Relaxed structures: In0.5625Ga0.4375As0.375P0.625/In0.9375Ga0.0625As0.5P0.5 on InP(001)

Each layer is strained to the substrate's lattice, and an alloy is one quasirandom cell.

Bulk In0.5625Ga0.4375As0.375P0.625, strained in its (001) plane (6 As, 7 Ga, 9 In and 10 P atoms), relaxed in r2SCAN+rVV10:
32
Lattice="8.3226 0 0 0 8.3226 0 0 0 11.2718" pbc="T T T"
Ga 4.105 4.186 0.701
In 0.006 8.305 0.731
In 4.143 8.31 0.666
In 0.043 4.185 0.769
P 6.111 4.165 2.018
P 6.221 0.001 2.137
P 2.204 4.262 2.158
As 2.093 8.217 2.289
In 6.191 2.121 3.555
In 2.118 2.165 3.605
Ga 2.129 6.144 3.625
In 6.199 6.204 3.557
P 0.096 6.112 4.909
P 8.314 2.199 4.987
P 4.07 6.222 5.02
P 4.158 2.09 5.096
Ga 4.17 4.17 6.321
Ga 8.321 4.172 6.313
In 0.063 8.302 6.297
Ga 4.113 8.306 6.29
P 6.237 4.176 7.531
As 6.134 8.315 7.642
As 2.098 4.16 7.717
As 2.208 0.003 7.838
In 6.163 2.169 9.096
Ga 2.167 6.198 9.143
In 6.162 6.16 9.093
Ga 2.164 2.129 9.157
As 0.084 6.231 10.441
As 0.092 2.096 10.479
P 4.065 2.208 10.597
P 4.076 6.123 10.568

A superlattice of the two layers (19 As, 11 Ga, 37 In and 29 P atoms), relaxed in r2SCAN:
96
Lattice="8.3226 0 0 0 8.3226 0 0 0 35.0155" pbc="T T T"
Ga 4.177 4.219 0.694
In 8.314 4.244 0.741
In 8.289 8.238 0.707
In 4.193 8.287 0.682
P 6.122 4.179 2.071
P 2.203 4.299 2.083
As 2.085 8.191 2.233
P 6.237 8.315 2.184
In 2.114 2.172 3.525
In 6.207 2.12 3.573
Ga 2.131 6.143 3.602
In 6.204 6.209 3.599
P 0.114 6.113 4.914
P 0.02 2.2 4.973
P 4.056 6.222 5.02
P 4.137 2.09 5.062
Ga 0.009 4.169 6.304
Ga 4.161 4.163 6.304
In 0.076 8.306 6.293
Ga 4.103 8.312 6.277
P 6.235 4.172 7.509
As 6.131 8.314 7.625
As 2.102 4.157 7.713
As 2.214 0.002 7.84
Ga 2.169 2.13 9.149
In 6.162 2.17 9.081
Ga 2.171 6.192 9.139
In 6.161 6.154 9.08
As 0.086 6.227 10.434
As 0.092 2.098 10.457
P 4.066 2.213 10.588
P 4.075 6.112 10.569
In 4.142 8.314 11.915
In 0.051 4.175 12.028
Ga 4.097 4.177 11.986
In 0.006 8.312 11.983
P 6.124 4.155 13.279
P 6.219 0.006 13.379
P 2.186 4.241 13.461
As 2.096 8.236 13.537
In 6.205 2.113 14.814
In 6.216 6.208 14.789
In 2.11 2.138 14.936
Ga 2.109 6.173 14.871
P 0.085 6.196 16.165
P 4.077 6.216 16.214
P 8.28 2.11 16.306
P 4.201 2.095 16.377
In 4.167 8.261 17.729
In 8.312 8.272 17.674
In 0.014 4.2 17.766
In 4.147 4.213 17.786
P 2.077 4.176 19.244
As 2.065 8.311 19.247
As 6.245 4.286 19.347
As 6.252 8.185 19.313
In 2.109 2.13 20.732
In 6.209 2.067 20.75
In 2.072 6.197 20.773
Ga 6.244 6.242 20.834
P 4.151 2.094 22.238
P 4.244 6.23 22.165
P 8.235 6.226 22.177
As 0.006 2.092 22.267
In 4.177 4.181 23.705
In 0.025 8.252 23.718
In 4.136 8.305 23.659
In 8.3 4.228 23.764
P 2.094 4.189 25.194
P 6.222 4.182 25.226
P 2.098 8.296 25.19
As 6.224 8.311 25.229
In 2.078 2.078 26.653
In 6.242 2.132 26.718
In 2.122 6.245 26.702
In 6.196 6.2 26.763
P 4.141 6.229 28.239
As 0.009 2.086 28.275
As 4.149 2.093 28.262
As 0.015 6.242 28.256
In 0.034 4.176 29.845
In 4.126 4.222 29.787
In 4.181 8.261 29.75
In 8.292 8.312 29.846
P 2.1 4.18 31.307
As 2.115 8.32 31.33
As 6.221 4.261 31.363
As 6.194 8.221 31.43
In 2.161 2.144 32.812
In 2.099 6.195 32.844
In 6.165 2.112 32.861
Ga 6.213 6.204 32.866
P 8.215 6.227 34.169
As 0.021 2.091 34.295
P 4.258 6.14 34.265
P 4.142 2.201 34.409
